Relaxed surfaces of PtPdSe2 (P42/mmc)

Miller indices refer to the conventional cell with roughly a = 7.3 Å, c = 6.5 Å. A slab's termination, or an adsorbate's site, needn't be the most stable one. Unless it was free, the lattice is the bulk crystal's, which may come from another functional.

A (001) slab with H added as an adsorbate (1 H, 16 Pd, 16 Pt and 32 Se atoms), relaxed in RPBE with the first 36 atoms held:
65
Lattice="7.5428 0 0 0 15.0856 0 0 0 27.2411" pbc="T T F"
Se 0.037 0.178 7.433
Se 3.814 3.294 7.431
Se 7.487 3.491 7.389
Se 7.481 7.72 7.433
Se 3.704 10.837 7.431
Se 0.031 11.034 7.389
Se 3.745 0.364 7.459
Se 3.773 7.907 7.459
Pt 0.793 5.587 8.043
Pt 6.725 13.13 8.043
Pd 3.48 5.574 8.265
Pd 4.038 13.117 8.265
Pt 1.889 0.24 9.098
Pt 5.662 0.368 9.09
Pd 1.871 3.258 9.074
Pd 5.659 3.386 9.107
Pt 5.629 7.783 9.098
Pt 1.856 7.911 9.09
Pd 5.648 10.801 9.074
Pd 1.859 10.928 9.107
Se 0.003 0.065 10.735
Se 3.774 0.077 10.717
Se 0.015 3.658 10.748
Se 3.745 3.659 10.72
Se 3.744 7.62 10.717
Se 7.515 7.608 10.735
Se 3.773 11.202 10.72
Se 7.503 11.201 10.748
Pt 0.067 5.633 12.28
Pd 3.658 5.628 12.294
Pd 3.861 13.171 12.294
Pt 7.452 13.176 12.28
Pt 0.067 1.863 12.428
Pd 3.658 1.869 12.415
Pd 3.861 9.411 12.415
Pt 7.452 9.406 12.428
Se 0.012 3.836 13.959
Se 3.736 3.839 13.99
Se 0.001 7.431 13.972
Se 3.771 7.419 13.989
Se 3.769 11.378 13.984
Se 7.501 11.379 13.96
Se 3.733 14.964 14
Se 7.513 14.975 13.974
Pd 5.653 4.118 15.594
Pd 1.864 4.211 15.642
Pt 5.659 7.129 15.614
Pt 1.886 7.253 15.611
Pd 1.856 11.648 15.604
Pd 5.645 11.766 15.631
Pt 1.848 14.669 15.627
Pt 5.624 14.778 15.61
Pd 4.058 9.457 16.405
Pd 3.506 1.908 16.544
Pt 0.68 1.898 16.706
Pt 6.733 9.445 16.679
Se 3.742 7.159 17.25
Se 7.45 4.075 17.324
Se 3.831 4.243 17.279
Se 0.038 7.301 17.28
Se 0.038 11.544 17.333
Se 3.702 11.702 17.281
Se 3.779 14.61 17.254
Se 7.457 14.764 17.281
H 2.084 1.93 17.562

A (001) slab with H added as an adsorbate (1 H, 16 Pd, 16 Pt and 32 Se atoms), relaxed in RPBE with the first 36 atoms held:
65
Lattice="7.5428 0 0 0 15.0856 0 0 0 27.2411" pbc="T T F"
Se 0.037 0.178 7.433
Se 3.814 3.294 7.431
Se 7.487 3.491 7.389
Se 7.481 7.72 7.433
Se 3.704 10.837 7.431
Se 0.031 11.034 7.389
Se 3.745 0.364 7.459
Se 3.773 7.907 7.459
Pt 0.793 5.587 8.043
Pt 6.725 13.13 8.043
Pd 3.48 5.574 8.265
Pd 4.038 13.117 8.265
Pt 1.889 0.24 9.098
Pt 5.662 0.368 9.09
Pd 1.871 3.258 9.074
Pd 5.659 3.386 9.107
Pt 5.629 7.783 9.098
Pt 1.856 7.911 9.09
Pd 5.648 10.801 9.074
Pd 1.859 10.928 9.107
Se 0.003 0.065 10.735
Se 3.774 0.077 10.717
Se 0.015 3.658 10.748
Se 3.745 3.659 10.72
Se 3.744 7.62 10.717
Se 7.515 7.608 10.735
Se 3.773 11.202 10.72
Se 7.503 11.201 10.748
Pt 0.067 5.633 12.28
Pd 3.658 5.628 12.294
Pd 3.861 13.171 12.294
Pt 7.452 13.176 12.28
Pt 0.067 1.863 12.428
Pd 3.658 1.869 12.415
Pd 3.861 9.411 12.415
Pt 7.452 9.406 12.428
Se 0.014 3.837 13.96
Se 3.743 3.84 13.986
Se 3.761 7.426 14.003
Se 7.535 7.417 13.966
Se 3.783 11.379 13.998
Se 7.515 11.391 13.951
Se 3.751 14.96 13.991
Se 7.521 14.974 13.973
Pd 5.656 4.119 15.602
Pd 1.87 4.219 15.636
Pt 5.647 7.148 15.62
Pt 1.876 7.213 15.615
Pd 1.873 11.689 15.602
Pd 5.655 11.742 15.637
Pt 1.865 14.678 15.618
Pt 5.636 14.787 15.61
H 0.905 9.405 16.298
Pd 3.425 1.914 16.45
Pd 4.183 9.454 16.507
Pt 0.755 1.903 16.679
Pt 6.92 9.441 16.698
Se 7.464 4.005 17.337
Se 3.822 4.161 17.286
Se 0.011 7.165 17.28
Se 3.728 7.16 17.265
Se 0.037 11.667 17.323
Se 3.7 11.697 17.294
Se 3.788 14.701 17.255
Se 7.477 14.836 17.282

A (001) slab with S added as an adsorbate (16 Pd, 16 Pt, 1 S and 32 Se atoms), relaxed in RPBE with the first 36 atoms held:
65
Lattice="7.5428 0 0 0 15.0856 0 0 0 27.2411" pbc="T T F"
Se 0.037 0.178 7.433
Se 3.814 3.294 7.431
Se 7.487 3.491 7.389
Se 7.481 7.72 7.433
Se 3.704 10.837 7.431
Se 0.031 11.034 7.389
Se 3.745 0.364 7.459
Se 3.773 7.907 7.459
Pt 0.793 5.587 8.043
Pt 6.725 13.13 8.043
Pd 3.48 5.574 8.265
Pd 4.038 13.117 8.265
Pt 1.889 0.24 9.098
Pt 5.662 0.368 9.09
Pd 1.871 3.258 9.074
Pd 5.659 3.386 9.107
Pt 5.629 7.783 9.098
Pt 1.856 7.911 9.09
Pd 5.648 10.801 9.074
Pd 1.859 10.928 9.107
Se 0.003 0.065 10.735
Se 3.774 0.077 10.717
Se 0.015 3.658 10.748
Se 3.745 3.659 10.72
Se 3.744 7.62 10.717
Se 7.515 7.608 10.735
Se 3.773 11.202 10.72
Se 7.503 11.201 10.748
Pt 0.067 5.633 12.28
Pd 3.658 5.628 12.294
Pd 3.861 13.171 12.294
Pt 7.452 13.176 12.28
Pt 0.067 1.863 12.428
Pd 3.658 1.869 12.415
Pd 3.861 9.411 12.415
Pt 7.452 9.406 12.428
Se 7.499 3.83 13.944
Se 3.67 3.836 13.996
Se 3.747 7.426 13.986
Se 7.523 7.427 13.968
Se 3.794 11.375 13.981
Se 7.525 11.376 13.955
Se 3.745 14.977 14.012
Se 7.532 14.978 13.974
Pd 5.577 4.094 15.605
Pd 1.774 4.156 15.618
Pt 5.635 7.14 15.609
Pt 1.859 7.277 15.6
Pd 1.887 11.604 15.599
Pd 5.675 11.742 15.635
Pt 1.858 14.673 15.619
Pt 5.652 14.784 15.622
Pd 4.134 9.465 16.463
Pt 6.806 9.428 16.675
Pt 0.709 1.863 16.853
Pd 4.277 1.876 16.893
Se 3.727 7.165 17.242
Se 7.391 4.084 17.303
Se 3.639 4.207 17.315
Se 0.023 7.254 17.268
Se 0.081 11.533 17.328
Se 3.746 11.711 17.279
Se 3.744 14.555 17.255
Se 7.5 14.663 17.282
S 2.432 2.071 18.325

A (001) slab with S added as an adsorbate (16 Pd, 16 Pt, 1 S and 32 Se atoms), relaxed in RPBE with the first 36 atoms held:
65
Lattice="7.5428 0 0 0 15.0856 0 0 0 27.2411" pbc="T T F"
Se 0.037 0.178 7.433
Se 3.814 3.294 7.431
Se 7.487 3.491 7.389
Se 7.481 7.72 7.433
Se 3.704 10.837 7.431
Se 0.031 11.034 7.389
Se 3.745 0.364 7.459
Se 3.773 7.907 7.459
Pt 0.793 5.587 8.043
Pt 6.725 13.13 8.043
Pd 3.48 5.574 8.265
Pd 4.038 13.117 8.265
Pt 1.889 0.24 9.098
Pt 5.662 0.368 9.09
Pd 1.871 3.258 9.074
Pd 5.659 3.386 9.107
Pt 5.629 7.783 9.098
Pt 1.856 7.911 9.09
Pd 5.648 10.801 9.074
Pd 1.859 10.928 9.107
Se 0.003 0.065 10.735
Se 3.774 0.077 10.717
Se 0.015 3.658 10.748
Se 3.745 3.659 10.72
Se 3.744 7.62 10.717
Se 7.515 7.608 10.735
Se 3.773 11.202 10.72
Se 7.503 11.201 10.748
Pt 0.067 5.633 12.28
Pd 3.658 5.628 12.294
Pd 3.861 13.171 12.294
Pt 7.452 13.176 12.28
Pt 0.067 1.863 12.428
Pd 3.658 1.869 12.415
Pd 3.861 9.411 12.415
Pt 7.452 9.406 12.428
Se 0.016 3.837 13.96
Se 3.748 3.841 13.981
Se 3.795 7.405 13.997
Se 7.515 7.408 13.967
Se 3.81 11.397 13.985
Se 7.484 11.399 13.952
Se 3.76 14.958 13.989
Se 7.526 14.972 13.973
Pd 5.657 4.1 15.6
Pd 1.878 4.185 15.631
Pt 1.886 7.099 15.622
Pt 5.653 7.142 15.641
Pd 1.879 11.768 15.609
Pt 1.875 14.677 15.611
Pt 5.643 14.779 15.608
Pd 5.647 11.714 15.663
S 1.822 9.416 16.302
Pd 3.443 1.896 16.419
Pt 0.766 1.88 16.757
Pd 4.316 9.429 16.88
Pt 7.021 9.421 16.863
Se 7.466 4.003 17.328
Se 3.817 4.133 17.284
Se 3.786 7.011 17.296
Se 7.519 7.052 17.314
Se 3.756 11.792 17.34
Se 3.791 14.687 17.25
Se 7.486 14.791 17.275
Se 7.536 11.734 17.361

A (001) slab (16 Pd, 16 Pt and 32 Se atoms), relaxed in RPBE with the first 36 atoms held:
64
Lattice="7.5428 0 0 0 15.0856 0 0 0 27.2411" pbc="T T F"
Se 0.037 0.178 7.433
Se 3.814 3.294 7.431
Se 7.487 3.491 7.389
Se 7.481 7.72 7.433
Se 3.704 10.837 7.431
Se 0.031 11.034 7.389
Se 3.745 0.364 7.459
Se 3.773 7.907 7.459
Pt 0.793 5.587 8.043
Pt 6.725 13.13 8.043
Pd 3.48 5.574 8.265
Pd 4.038 13.117 8.265
Pt 1.889 0.24 9.098
Pt 5.662 0.368 9.09
Pd 1.871 3.258 9.074
Pd 5.659 3.386 9.107
Pt 5.629 7.783 9.098
Pt 1.856 7.911 9.09
Pd 5.648 10.801 9.074
Pd 1.859 10.928 9.107
Se 0.003 0.065 10.735
Se 3.774 0.077 10.717
Se 0.015 3.658 10.748
Se 3.745 3.659 10.72
Se 3.744 7.62 10.717
Se 7.515 7.608 10.735
Se 3.773 11.202 10.72
Se 7.503 11.201 10.748
Pt 0.067 5.633 12.28
Pd 3.658 5.628 12.294
Pd 3.861 13.171 12.294
Pt 7.452 13.176 12.28
Pt 0.067 1.863 12.428
Pd 3.658 1.869 12.415
Pd 3.861 9.411 12.415
Pt 7.452 9.406 12.428
Se 0.02 3.839 13.961
Se 3.75 3.838 13.987
Se 0.005 7.431 13.973
Se 3.776 7.419 13.992
Se 3.771 11.38 13.988
Se 7.501 11.381 13.961
Se 3.744 14.961 13.992
Se 7.515 14.973 13.974
Pd 5.664 4.104 15.602
Pd 1.876 4.235 15.636
Pt 5.665 7.121 15.617
Pt 1.891 7.255 15.611
Pd 1.856 11.65 15.603
Pd 5.645 11.779 15.635
Pt 1.855 14.664 15.618
Pt 5.628 14.797 15.612
Pd 3.503 1.918 16.441
Pd 4.022 9.461 16.438
Pt 0.811 1.905 16.668
Pt 6.711 9.447 16.666
Se 3.75 7.124 17.249
Se 3.769 14.666 17.249
Se 7.493 3.997 17.32
Se 3.818 4.201 17.278
Se 0.037 7.318 17.274
Se 0.027 11.539 17.321
Se 3.703 11.742 17.278
Se 7.482 14.863 17.276
